Relaxed crystal structures

ZrTe (Pnma), relaxed in PBE:
{"group": "Pnma", "cell": {"a": 7.425, "b": 3.793, "c": 7.026}, "sites": [["Zr", "4c", 0.0083, 0.25, 0.1881], ["Te", "4c", 0.2076, 0.25, 0.5727]]}

WP (Pnma), relaxed in PBE:
{"group": "Pnma", "cell": {"a": 5.754, "b": 3.268, "c": 6.253}, "sites": [["W", "4c", 0.0136, 0.25, 0.1881], ["P", "4c", 0.1843, 0.25, 0.5662]]}

IrSi (Pnma), relaxed in PBE:
{"group": "Pnma", "cell": {"a": 5.573, "b": 3.272, "c": 6.312}, "sites": [["Ir", "4c", 0.0019, 0.25, 0.2051], ["Si", "4c", 0.182, 0.25, 0.5631]]}

TaB (Pnma), relaxed in PBE:
{"group": "Pnma", "cell": {"a": 6.135, "b": 3.174, "c": 4.671}, "sites": [["Ta", "4c", 0.1752, 0.25, 0.123], ["B", "4c", 0.0324, 0.25, 0.6041]]}

WB (Pnma), relaxed in PBE:
{"group": "Pnma", "cell": {"a": 6.05, "b": 3.074, "c": 4.528}, "sites": [["W", "4c", 0.1791, 0.25, 0.1097], ["B", "4c", 0.0329, 0.25, 0.6011]]}

TaC (P63/mmc), relaxed in PBE:
{"group": "P6_3/mmc", "cell": {"a": 3.131, "c": 5.559}, "sites": [["Ta", "2a", 0, 0, 0], ["C", "2c", "1/3", "2/3", 0.25]]}

WIr (Pnma), relaxed in PBE:
{"group": "Pnma", "cell": {"a": 4.865, "b": 4.467, "c": 5.591}, "sites": [["W", "4c", 0.0925, 0.25, 0.1225], ["Ir", "4c", 0.086, 0.25, 0.6249]]}

HfIr (Pnma), relaxed in PBE:
{"group": "Pnma", "cell": {"a": 6.061, "b": 4.452, "c": 5.412}, "sites": [["Hf", "4c", 0.1729, 0.25, 0.14], ["Ir", "4c", 0.0461, 0.25, 0.6703]]}

TaOs (P4/nmm), relaxed in PBE:
{"group": "P4/nmm", "origin": 2, "cell": {"a": 4.587, "c": 3.103}, "sites": [["Ta", "2a", 0.75, 0.25, 0], ["Os", "2c", 0.25, 0.25, 0.461]]}

TaIr (Pnma), relaxed in PBE:
{"group": "Pnma", "cell": {"a": 5.766, "b": 4.35, "c": 5.382}, "sites": [["Ta", "4c", 0.1633, 0.25, 0.1368], ["Ir", "4c", 0.0482, 0.25, 0.6649]]}

ReOs (Pnma), relaxed in PBE:
{"group": "Pnma", "cell": {"a": 4.802, "b": 4.386, "c": 5.538}, "sites": [["Re", "4c", 0.0844, 0.25, 0.1242], ["Os", "4c", 0.0843, 0.25, 0.626]]}
